Relaxed surfaces of TaON (P21/c)

Miller indices refer to the conventional cell with roughly a = 5.0 Å, b = 5.0 Å, c = 5.2 Å, beta = 99.6°. A slab's termination, or an adsorbate's site, needn't be the most stable one. Unless it was free, the lattice is the bulk crystal's, which may come from another functional.

A (11-2) slab (20 N, 20 O and 20 Ta atoms), relaxed in r2SCAN:
60
Lattice="7.0756 0 0 0.6993 8.2364 0 0 0 27.0108" pbc="T T F"
N 4.819 4.521 7.621
O 6.886 2.236 7.964
O 1.253 4.494 8.236
Ta 3.197 4.009 8.519
N 2.64 1.95 8.569
Ta 6.396 3.945 8.63
Ta 0.868 1.259 9.323
O 5.829 0.612 9.666
N 4.695 3.141 9.713
N 1.442 7.445 9.651
Ta 3.982 1.285 9.958
O 3.244 5.215 10.081
O 0.352 2.844 10.361
O 4.735 7.469 10.405
N 6.25 5.092 10.511
Ta 6.816 7.04 10.635
N 2.179 0.9 10.889
Ta 2.86 7.056 11.062
Ta 4.366 4.049 11.486
N 4.342 1.94 11.888
Ta 0.483 4.077 11.926
N 1.143 6.002 11.867
O 2.472 3.54 12.016
O 6.856 8.059 12.316
O 4.007 5.828 12.411
Ta 2.557 1.528 12.86
O 0.592 2.1 12.865
N 5.795 3.75 12.898
N 2.609 7.828 13.003
Ta 5.784 1.639 13.288
Ta 0.859 6.765 13.722
N 4.035 0.576 14.008
N 0.849 4.654 14.112
O 6.052 6.304 14.146
Ta 4.087 6.876 14.151
O 2.637 2.576 14.599
O 6.864 0.345 14.695
O 4.172 4.864 14.995
N 5.501 2.402 15.144
Ta 6.161 4.327 15.085
N 2.302 6.463 15.123
Ta 2.278 4.355 15.525
Ta 3.784 1.348 15.948
N 4.465 7.504 16.121
Ta 6.903 1.364 16.375
N 0.394 3.311 16.5
O 1.909 0.935 16.606
O 6.292 5.56 16.649
O 3.4 3.189 16.93
Ta 2.662 7.119 17.053
N 1.949 5.263 17.298
O 0.815 7.792 17.345
N 5.202 0.959 17.36
Ta 5.776 7.144 17.688
Ta 7.323 4.459 18.38
N 4.004 6.454 18.441
Ta 3.447 4.395 18.492
O 5.391 3.91 18.775
O 6.833 6.168 19.047
N 1.825 3.883 19.39

A (113) slab (28 N, 28 O and 28 Ta atoms), relaxed in r2SCAN:
84
Lattice="7.0756 0 0 -3.0615 12.3396 0 0 0 27.0279" pbc="T T F"
N -0.215 11.953 7.29
O 3.488 12.29 7.642
O 4.419 1.842 8.189
Ta 1.433 12.293 8.187
Ta 1.263 0.146 8.338
N 1.502 2.156 8.649
N 3.482 8.436 8.785
O 0.111 8.854 9.103
O -2.004 10.792 9.483
N 3.118 0.237 9.733
Ta -1.988 8.884 9.68
Ta 3.335 2.153 9.808
Ta 1.898 9.027 9.797
N 2.087 11.072 9.863
Ta 0.248 2.753 10.083
O 0.247 0.689 10.207
N -0.112 4.836 10.28
O 5.272 2.569 10.477
O 3.709 5.56 10.638
N 2.038 3.4 10.819
O 1.643 7.371 10.949
Ta 1.666 5.415 11.208
N 3.744 9.371 11.175
Ta 5.474 5.728 11.331
N -1.345 7.739 11.295
Ta 3.945 11.378 11.288
Ta 0.738 11.69 11.43
O 0.852 9.708 11.618
N 3.388 1.512 11.854
O -1.242 11.494 11.952
O 0.118 2.422 12.117
N 5.543 0.075 12.214
Ta 5.165 2.173 12.593
O 5.159 4.184 12.565
N 0.211 6.035 12.617
Ta 0.457 8.058 12.728
Ta 2.01 2.644 12.794
Ta 4.328 8.488 12.899
N 2.29 4.702 12.986
O 4.45 6.52 13.113
O 2.336 8.3 13.407
N 3.947 10.711 13.395
N -0.985 9.133 13.633
O 0.625 11.543 13.621
O 1.573 0.984 13.915
N 3.732 2.802 14.042
Ta -1.366 11.356 14.129
Ta 4.013 4.86 14.234
Ta 2.504 11.786 14.3
N 5.812 1.469 14.411
Ta 0.858 5.332 14.435
O 0.864 3.32 14.463
N 0.48 7.43 14.814
O -1.171 5.083 14.911
O 4.204 8.35 15.075
N 2.634 5.992 15.173
O 2.11 10.136 15.41
Ta 2.224 8.154 15.598
Ta 0.549 1.776 15.697
Ta -0.984 8.466 15.74
N -2.769 12.105 15.732
Ta 4.357 2.089 15.82
N -0.782 10.473 15.853
O 4.379 0.134 16.079
N 3.985 4.104 16.208
O 2.313 1.944 16.39
O 0.751 4.935 16.551
N 6.135 2.668 16.748
O -1.3 6.815 16.821
Ta 5.775 4.751 16.944
Ta 2.688 5.351 17.22
N 0.874 8.772 17.164
Ta 1.063 10.816 17.231
N 2.905 7.267 17.295
Ta -2.126 10.96 17.348
O -2.11 9.052 17.544
O 2.851 10.989 17.924
N -0.521 11.408 18.243
N 4.52 5.348 18.379
Ta 4.759 7.358 18.69
O 1.604 5.663 18.839
Ta 1.528 7.551 18.841
O -0.527 7.554 19.386
N 3.177 7.891 19.738

A (11-3) slab (28 N, 28 O and 28 Ta atoms), relaxed in r2SCAN:
84
Lattice="7.0756 0 0 -2.7939 11.2267 0 0 0 28.5503" pbc="T T F"
N 4.806 4.511 7.622
O 1.247 4.619 8.236
O -0.197 2.365 8.409
Ta 3.181 4.16 8.588
Ta -0.694 4.166 8.733
N 2.638 2.175 9.039
N 1.315 7.962 9.279
O 4.697 7.987 9.781
Ta 0.864 1.688 9.935
N 4.682 3.582 9.941
O 3.193 5.635 9.92
Ta -0.311 7.567 10.204
O 5.819 1.114 10.385
N -0.851 5.615 10.393
Ta 2.891 7.57 10.359
Ta 3.972 1.829 10.547
O 0.348 3.425 10.656
N -2.051 10.995 10.673
O 1.233 11.158 11.42
N 2.181 1.669 11.546
Ta 4.399 4.817 11.529
N 1.099 6.807 11.573
O -0.312 8.927 11.577
Ta 3.313 10.807 11.71
Ta 0.486 4.935 11.974
N 2.709 8.89 11.953
O 3.996 6.723 12.101
Ta -0.644 10.9 12.149
O 2.475 4.444 12.153
N 4.36 2.855 12.319
N 5.797 4.831 12.987
N -2.369 10.006 13.108
O 6.162 0.894 13.156
Ta 0.833 7.982 13.174
O 0.598 3.212 13.272
Ta 2.569 2.665 13.358
Ta 4.061 8.116 13.506
O 0.493 9.936 13.708
Ta 5.788 2.853 13.769
O -1.028 7.619 13.78
N 1.901 0.799 13.888
N 0.827 5.981 14.028
N 2.324 7.987 14.522
N 4.044 1.942 14.662
O 2.658 4.033 14.843
O 4.179 6.35 14.77
Ta -2.637 11.115 14.782
Ta -0.91 5.852 15.044
Ta 3.375 0.076 15.192
O 2.553 10.756 15.278
O -0.217 1.847 15.394
N 5.519 3.962 15.442
Ta 2.318 5.986 15.377
N 4.429 9.137 15.563
N -1.209 11.113 16.232
Ta 3.795 3.068 16.401
O -0.845 7.245 16.449
O 0.676 9.525 16.398
N 0.442 5.078 16.598
Ta 2.665 9.033 16.577
Ta -0.163 3.161 16.84
N 3.764 1.072 17.004
O 3.462 5.041 16.973
N 2.052 7.162 16.977
Ta -1.248 9.151 17.022
O 1.918 2.81 17.13
N 5.202 2.974 17.877
O 2.802 10.543 17.895
Ta 1.973 0.913 18.003
O 0.126 1.628 18.165
Ta 0.26 6.398 18.191
N 4.002 8.353 18.158
Ta 3.461 6.401 18.347
Ta 5.08 1.054 18.615
O -0.042 8.333 18.63
N -1.531 10.386 18.61
O 5.53 5.981 18.77
N 1.836 6.006 19.271
N 3.306 0.567 19.512
Ta 3.845 9.802 19.817
Ta -0.03 9.808 19.963
O 6.142 0.376 20.142
O 1.903 9.349 20.314
N -1.655 9.457 20.928

A (021) slab (20 N, 20 O and 20 Ta atoms), relaxed in r2SCAN:
60
Lattice="4.9716 0 0 1.7366 11.3982 0 0 0 26.1855" pbc="T T F"
N 5.217 4.23 7.407
O 6.389 9.942 7.552
O 3.145 1.924 7.712
Ta 3.96 0.217 8.317
Ta 1.282 5.48 8.433
N 5.552 7.343 8.507
N 0.373 1.476 8.717
Ta 4.225 3.223 8.689
O 2.923 6.884 9.09
Ta 1.928 8.714 9.085
O 2.462 4.163 9.465
O 2.527 0.2 9.694
N 5.042 5.114 9.842
N 6.538 10.621 9.897
O 3.746 9.022 10.004
Ta 4.537 7.056 10.313
Ta 0.814 0.988 10.603
N 4.772 2.807 10.755
N 6.012 8.404 10.902
Ta 5.008 10.231 11.154
Ta 1.238 4.194 11.299
O 2.1 2.252 11.503
O 3.334 7.089 11.949
N 4.234 0.561 11.985
N 5.678 6.097 11.97
O 3.329 10.992 12.013
O 2.977 4.446 12.326
Ta 3.804 2.448 12.605
Ta 1.611 7.793 12.834
N 5.535 9.635 13.048
N 5.276 3.848 13.137
Ta 4.229 5.69 13.351
Ta 2.035 11.034 13.581
O 2.863 9.036 13.859
N 4.841 1.524 14.2
O 2.511 2.491 14.172
O 2.506 6.393 14.236
N 5.133 7.385 14.216
O 3.74 11.231 14.682
Ta 4.602 9.289 14.887
Ta 0.831 3.252 15.031
N 4.799 5.079 15.284
N 6.039 10.676 15.43
Ta 3.289 1.097 15.582
Ta 1.303 6.426 15.872
O 2.094 4.461 16.181
N 4.274 2.862 16.289
N 5.77 8.369 16.344
O 1.576 1.884 16.491
O 3.378 9.32 16.721
Ta 3.912 4.769 17.101
O 2.917 6.599 17.095
N 3.73 0.608 17.469
Ta 1.615 10.26 17.497
N 5.259 6.14 17.678
Ta 4.558 8.002 17.752
Ta 5.115 1.868 17.869
O 0.958 0.161 18.474
O 4.423 3.541 18.634
N 5.594 9.252 18.778
